Relaxed surfaces of Al2Ni2Ge2O9 (P-3c1)

Miller indices refer to the conventional cell with roughly a = 4.9 Å, c = 13.3 Å. A slab's termination, or an adsorbate's site, needn't be the most stable one. Unless it was free, the lattice is the bulk crystal's, which may come from another functional.

A (01-12) slab (16 Al, 16 Ge, 16 Ni and 72 O atoms), relaxed in r2SCAN+U:
120
Lattice="4.9074 0 0 0 15.6796 0 0 0 27.0352" pbc="T T F"
O 0.851 1.567 7.053
O 0.697 6.804 7.083
O 1.603 9.407 7.053
O 1.756 14.644 7.083
O 1.647 4.104 7.188
O 0.807 11.944 7.188
Ni 2.403 5.909 7.345
Ni 0.051 13.748 7.345
Ge 2.32 0.697 7.562
Al 0.192 3.219 7.617
Ge 0.133 8.536 7.562
Al 2.262 11.059 7.617
O 3.41 2.226 8.017
O 3.515 7.416 8.028
O 3.951 10.066 8.017
O 3.846 15.256 8.028
O 4.047 4.725 8.119
O 3.314 12.565 8.119
Al 2.491 3.737 8.795
Ge 0.021 6.228 8.825
Al 4.87 11.577 8.795
Ge 2.433 14.068 8.825
Ni 4.88 0.986 8.894
Ni 2.481 8.826 8.894
O 1.757 0.193 9.231
O 0.697 8.032 9.231
O 1.7 5.52 9.329
O 0.753 13.359 9.329
O 0.83 2.929 9.356
O 1.623 10.769 9.356
O 3.256 3.771 10.53
O 4.105 11.61 10.53
O 4.129 6.293 10.574
O 3.233 14.133 10.574
O 4.212 1.184 10.72
O 3.149 9.024 10.72
Ni 2.462 0.379 11.015
Ge 0.004 2.977 11.021
Al 2.468 5.545 11.019
Ni 4.899 8.219 11.015
Ge 2.45 10.817 11.021
Al 4.893 13.385 11.019
O 0.895 4.505 11.704
O 1.559 12.345 11.704
O 1.393 1.829 11.766
O 1.569 7.019 11.772
O 1.061 9.669 11.766
O 0.884 14.859 11.772
Al 0.011 5.984 12.421
Al 2.443 13.824 12.421
Ge 0.007 0.698 12.476
Ni 2.456 3.299 12.473
Ge 2.446 8.538 12.476
Ni 4.905 11.139 12.473
O 4.207 2.491 12.751
O 3.246 5.236 12.821
O 3.154 10.33 12.751
O 4.115 13.075 12.821
O 4.119 7.751 12.906
O 3.242 15.591 12.906
O 0.789 6.072 14.129
O 1.665 13.911 14.129
O 0.793 0.748 14.214
O 1.661 8.587 14.214
O 1.754 3.493 14.284
O 0.7 11.332 14.284
Al 2.464 -0.001 14.614
Ni 0.002 2.684 14.562
Ge 2.461 5.285 14.559
Al 4.897 7.839 14.614
Ni 2.452 10.524 14.562
Ge 4.9 13.125 14.559
O 3.348 1.478 15.331
O 3.847 4.154 15.269
O 3.338 6.804 15.263
O 4.013 9.318 15.331
O 3.514 11.994 15.269
O 4.023 14.644 15.263
Al 0.014 0.438 16.016
Ge 2.457 3.006 16.014
Ni 0.009 5.604 16.02
Al 2.44 8.278 16.016
Ge 4.904 10.846 16.014
Ni 2.445 13.444 16.02
O 1.759 4.799 16.315
O 0.695 12.639 16.315
O 0.802 2.213 16.505
O 0.779 7.53 16.461
O 1.651 10.052 16.505
O 1.675 15.369 16.461
O 4.154 0.464 17.706
O 3.284 3.054 17.68
O 3.207 8.303 17.706
O 4.077 10.894 17.68
O 4.21 5.791 17.804
O 3.151 13.63 17.804
Ni 2.426 4.997 18.141
Ni 0.028 12.837 18.141
Al 0.038 2.246 18.24
Ge 4.886 7.595 18.21
Al 2.416 10.086 18.24
Ge 2.475 15.435 18.21
O 1.593 1.258 18.916
O 0.861 9.098 18.916
O 0.956 3.757 19.019
O 1.393 6.407 19.008
O 1.498 11.597 19.019
O 1.061 14.246 19.008
Al 2.645 2.764 19.418
Al 4.716 10.604 19.418
Ge 4.774 5.287 19.474
Ge 2.587 13.126 19.474
Ni 4.856 0.075 19.69
Ni 2.505 7.914 19.69
O 4.101 1.879 19.848
O 3.26 9.719 19.848
O 3.305 4.416 19.982
O 4.21 7.019 19.952
O 4.056 12.256 19.982
O 3.151 14.859 19.952

A (10-14) slab (16 Al, 16 Ge, 16 Ni and 72 O atoms), relaxed in r2SCAN+U:
120
Lattice="4.9074 0 0 0 21.5079 0 0 0 24.3941" pbc="T T F"
O 1.133 19.574 6.99
O 3.829 8.843 7.101
O 4.262 16.708 7.058
O 2.927 4.526 7.524
O 1.454 7.313 7.52
Al 0.09 18.353 7.514
O 2.051 15.327 7.635
O 3.561 11.575 7.703
O 1.762 0.636 7.796
Ni 2.404 2.598 7.952
O 0.464 2.803 7.991
Al 2.828 9.911 7.997
Ni 2.729 13.57 7.966
O 3.334 18.719 8.023
Ge 2.78 16.94 8.123
Al 2.343 20.313 8.073
Ge 2.437 6.096 8.194
Al 0.072 8.233 8.235
Ni 4.693 4.559 8.425
O 1.037 10.166 8.357
Ni 0.297 15.579 8.439
Ge 0.179 1.048 8.485
O 4.053 21.164 8.555
O 4.112 6.539 8.746
Ge 0.147 11.82 8.653
O 4.444 13.755 8.803
O 1.043 17.429 8.825
O 1.627 12.665 9.294
O 3.475 2.177 9.583
O 1.502 5.454 9.627
O 3.396 9.122 9.569
O 3.526 16.393 9.73
O 1.706 20.017 9.739
O 0.842 8.005 10.183
O 0.69 1.218 10.276
O 4.37 11.803 10.344
O 4.134 4.522 10.433
Al 0.005 6.389 10.521
O 0.893 15.31 10.487
Ni 0.02 20.681 10.548
Al 0.074 17.264 10.609
Ni 0.018 9.892 10.671
Ge 0.005 13.707 10.674
O 4.15 18.841 10.655
Ge 4.786 2.809 10.782
Ni 2.5 12.129 11.007
Ni 2.448 1.372 11.088
Ge 2.46 8.559 11.076
Al 2.453 5.03 11.181
Al 2.526 15.847 11.208
Ge 2.515 19.366 11.194
O 3.247 6.795 11.255
O 1.788 10.332 11.31
O 3.241 14.104 11.338
O 1.62 3.356 11.418
O 1.714 17.611 11.415
O 3.253 21.19 11.587
O 0.912 5.809 12.082
O 3.835 9.32 12.167
O 0.889 13.061 12.15
O 4.018 16.519 12.244
O 1.072 20.259 12.227
O 3.995 2.263 12.313
O 1.655 8.39 12.807
O 3.288 4.715 12.976
O 3.193 11.968 12.979
O 1.66 1.277 13.139
O 1.666 15.476 13.056
O 3.119 19.248 13.084
Al 2.454 3.042 13.213
Ge 2.392 10.214 13.201
Al 2.382 13.733 13.186
Ni 2.46 6.7 13.306
Ge 2.447 21.02 13.318
Ni 2.408 17.45 13.387
Ge 0.121 5.263 13.612
O 0.758 10.739 13.739
Ge 4.902 15.873 13.72
Ni 4.889 19.688 13.723
Ni 4.888 8.899 13.846
Al 4.833 12.315 13.785
Al 4.902 1.683 13.873
O 4.014 14.269 13.907
O 0.773 3.55 13.962
O 4.218 6.854 14.118
O 0.538 17.776 14.05
O 4.065 0.067 14.211
O 3.201 9.562 14.655
O 1.382 13.187 14.664
O 3.406 2.617 14.767
O 1.433 5.895 14.811
O 1.511 20.458 14.825
O 3.281 16.915 15.1
O 0.795 1.533 15.648
O 3.865 12.15 15.569
O 0.463 15.825 15.591
Ge 4.76 17.759 15.741
O 0.855 8.416 15.839
Ge 4.729 7.024 15.909
Ni 0.214 3.512 15.969
Ni 4.61 14 15.955
O 3.87 19.413 16.037
Ge 2.471 1.975 16.2
Al 4.835 21.346 16.159
Al 2.564 9.267 16.321
Ge 2.128 12.64 16.271
O 4.443 5.268 16.403
Ni 2.503 5.474 16.442
O 1.574 10.86 16.371
Ni 2.178 16.01 16.428
Al 2.079 19.669 16.397
O 3.145 7.435 16.598
O 1.346 18.005 16.691
O 2.856 14.253 16.759
O 3.453 0.759 16.874
O 1.98 3.545 16.87
Al 4.817 11.226 16.88
O 0.646 12.871 17.336
O 1.078 20.736 17.293
O 3.774 10.006 17.404

A (11-22) slab (24 Al, 24 Ge, 24 Ni and 108 O atoms), relaxed in r2SCAN+U:
180
Lattice="8.4998 0 0 0 14.0601 0 0 0 28.3441" pbc="T T F"
O 3.08 10.741 7.202
Ni 1.704 7.479 7.305
O 5.951 10.776 7.412
Ni 7.22 9.409 7.534
O 0.024 10.926 7.511
O 5.694 8.404 7.577
Ge 4.379 9.698 7.819
O 3.255 8.231 7.896
Ge 0.107 2.636 7.984
O 4.325 5.484 8.03
O 1.408 5.728 8.023
O 6.978 5.627 8.11
O 0.038 8.127 8.061
Al 1.669 10.987 8.232
O 0.001 0.929 8.404
Al 5.644 4.382 8.572
Al 2.871 4.634 8.613
Al 7.187 11.573 8.636
O 3.009 0.623 8.829
O 5.407 0.659 8.846
O 4.221 3.201 8.779
O 7.041 3.134 8.893
O 1.554 3.26 8.86
Ni 5.584 6.925 8.908
Ge 8.407 6.144 9.066
Ni 1.33 13.852 9.246
Ge 4.228 13.348 9.283
O 2.75 12.142 9.439
O 1.525 9.874 9.648
O 7.138 9.953 9.589
O 5.673 12.154 9.614
O 0.002 12.34 9.593
O 4.262 9.905 9.686
Ni 7.028 1.214 9.775
Ni 2.882 8.284 9.834
Ge 4.197 1.793 9.879
Ge 0.02 8.758 10.03
O 1.186 7.302 10.14
O 7.261 7.338 10.086
O 0.046 4.828 10.401
O 2.79 4.867 10.427
O 5.706 4.863 10.359
O 4.318 7.172 10.515
Al 1.436 3.434 10.715
Al 5.68 10.46 10.719
Al 7.08 3.718 10.839
Al 2.839 10.79 10.811
O 4.235 0.019 10.94
O 5.727 2.305 11.069
O 8.447 2.35 11.076
O 2.837 2.294 11.161
O 1.204 13.976 11.201
O 7.278 14 11.245
Ge 4.301 5.44 11.395
Ge 0.005 12.482 11.423
Ni 1.426 5.952 11.566
Ni 5.683 12.968 11.631
O 2.842 9.107 11.829
O 4.31 11.347 11.833
O 7.022 11.338 11.844
O 8.454 9.047 11.907
O 5.743 9.071 11.943
O 1.421 11.3 11.915
Ni 7.08 7.44 12.085
Ni 2.814 0.444 12.166
Ge 8.485 0.952 12.337
Ge 4.261 7.961 12.335
O 3.06 6.478 12.499
O 5.464 6.463 12.537
O 1.435 4.034 12.566
O 4.319 3.997 12.66
O 7.032 3.977 12.674
O 8.498 6.323 12.839
Al 5.655 2.543 12.931
Al 1.415 9.6 12.954
Al 2.855 2.923 13.092
Al 7.091 9.941 13.104
O 0.01 13.243 13.179
O 1.468 1.505 13.387
O 4.18 1.492 13.395
O 7.083 1.464 13.493
O 3.042 13.107 13.537
O 5.451 13.103 13.546
Ge 0.008 4.563 13.693
Ge 4.251 11.598 13.728
Ni 5.665 5.055 13.885
Ni 1.416 12.098 13.904
O 7.083 8.254 14.112
O 0.063 10.477 14.117
O 2.771 10.484 14.127
O 1.477 8.218 14.216
O 4.186 8.225 14.226
O 5.666 10.447 14.232
Ni 2.833 6.604 14.439
Ni 7.084 13.647 14.458
Ge 8.497 7.104 14.615
Ge 4.24 0.079 14.651
O 1.207 5.595 14.806
O 7.297 5.599 14.798
O 0.068 3.149 14.948
O 5.665 3.178 14.851
O 2.78 3.136 14.957
O 4.238 5.459 15.164
Al 5.657 8.761 15.24
Al 1.394 1.719 15.251
Al 7.093 2.099 15.413
Al 2.834 9.102 15.39
O 4.25 12.379 15.505
O 8.429 0.645 15.683
O 5.716 0.665 15.669
O 2.814 0.607 15.777
O 1.188 12.224 15.844
O 7.284 12.239 15.806
Ge 4.263 3.69 16.006
Ge 8.487 10.741 16.009
Ni 1.435 4.198 16.178
Ni 5.668 11.261 16.259
O 2.828 7.402 16.429
O 7.005 9.631 16.401
O 4.294 9.655 16.437
O 5.726 7.364 16.499
O 8.438 7.354 16.51
O 1.407 9.595 16.515
Ni 7.065 5.734 16.712
Ni 2.822 12.75 16.778
Ge 4.244 6.219 16.92
Ge 8.448 13.262 16.949
O 3.044 4.725 17.143
O 5.47 4.701 17.098
O 1.412 2.348 17.182
O 4.302 2.292 17.267
O 7.021 2.337 17.274
O 0.013 4.623 17.403
Al 5.668 0.924 17.505
Al 1.41 7.912 17.533
Al 2.812 1.208 17.628
Al 7.068 8.242 17.625
O 8.431 11.529 17.829
O 1.459 13.835 17.917
O 4.202 13.874 17.942
O 7.042 13.839 17.984
O 3.062 11.4 18.203
Ge 4.228 9.944 18.313
O 5.487 11.364 18.257
Ge 0.052 2.849 18.464
Ni 1.367 10.418 18.51
Ni 5.72 3.428 18.568
O 7.075 6.548 18.729
O 2.723 8.828 18.696
O 8.486 8.797 18.657
O 4.247 6.362 18.75
O 5.61 8.749 18.755
O 1.498 6.56 18.904
Ni 2.918 4.849 19.097
Ge 0.02 5.354 19.06
Ge 4.341 12.558 19.277
Ni 7.164 11.777 19.435
O 2.695 1.381 19.483
O 5.707 1.508 19.451
O 1.239 4.019 19.514
O 7.342 3.983 19.498
O 0.028 1.441 19.565
Al 1.377 0.008 19.73
Al 5.561 7.129 19.708
Al 7.104 0.26 19.771
O 4.247 3.713 19.939
Al 2.579 7.715 20.111
O 5.77 13.075 20.234
O 4.211 10.574 20.282
O 2.84 12.974 20.321
O 8.423 13.217 20.313
Ge 4.141 2.006 20.359
O 0.993 10.471 20.447
Ge 8.369 9.004 20.524
O 4.225 7.776 20.832
Ni 5.528 9.293 20.809
O 7.054 10.298 20.766
O 6.796 7.925 20.932
Ni 2.544 11.223 21.038
O 1.168 7.961 21.141

A (0001) slab (8 Al, 8 Ge, 8 Ni and 36 O atoms), relaxed in r2SCAN+U with the first 24 atoms held:
60
Lattice="4.9074 0 0 0 8.4998 0 0 0 26.6158" pbc="T T F"
Al 2.454 1.417 10.911
Al 0 5.667 10.911
Al 0 2.833 11.284
Al 2.454 7.083 11.284
O 1.672 0.059 12.141
O 4.021 1.418 12.141
O 1.669 2.773 12.141
O 4.125 4.309 12.141
O 1.567 5.668 12.141
O 4.122 7.023 12.141
Ge 0 0 13.038
Ge 2.454 4.25 13.038
Ni 2.454 1.417 13.578
Ni 0 5.667 13.578
O 3.516 0 14.391
O 0.696 1.205 14.391
O 3.149 3.045 14.391
O 1.063 4.25 14.391
O 3.149 5.455 14.391
O 0.696 7.295 14.391
Ni 0 2.833 15.205
Ni 2.454 7.083 15.205
Ge 0 0 15.745
Ge 2.454 4.25 15.745
Ni 2.386 1.33 7.367
Ni 4.84 5.58 7.367
O 4.18 1.228 7.827
O 1.726 5.478 7.827
O 1.535 2.905 7.878
O 3.903 4.039 7.869
O 3.988 7.155 7.878
O 1.45 8.289 7.869
Ni 4.845 2.76 8.784
Ni 2.392 7.01 8.784
Ge 2.37 4.189 8.93
Ge 4.823 8.439 8.93
O 0.751 1.493 10.021
O 3.34 2.821 10.025
O 3.204 5.743 10.021
O 0.887 7.07 10.025
O 0.778 4.186 10.075
O 3.232 8.436 10.075
O 4.11 1.47 16.651
O 1.579 2.825 16.651
O 4.125 4.206 16.651
O 1.656 5.72 16.651
O 4.033 7.075 16.651
O 1.671 8.456 16.651
Al 2.454 1.417 17.615
Al 0 5.667 17.615
Al 0 2.833 17.818
Al 2.454 7.083 17.818
O 3.216 0.024 18.718
O 0.866 1.453 18.718
O 3.279 2.774 18.717
O 0.763 4.273 18.718
O 3.319 5.703 18.718
O 0.825 7.024 18.717
Ge 0 0 19.344
Ge 2.454 4.25 19.344
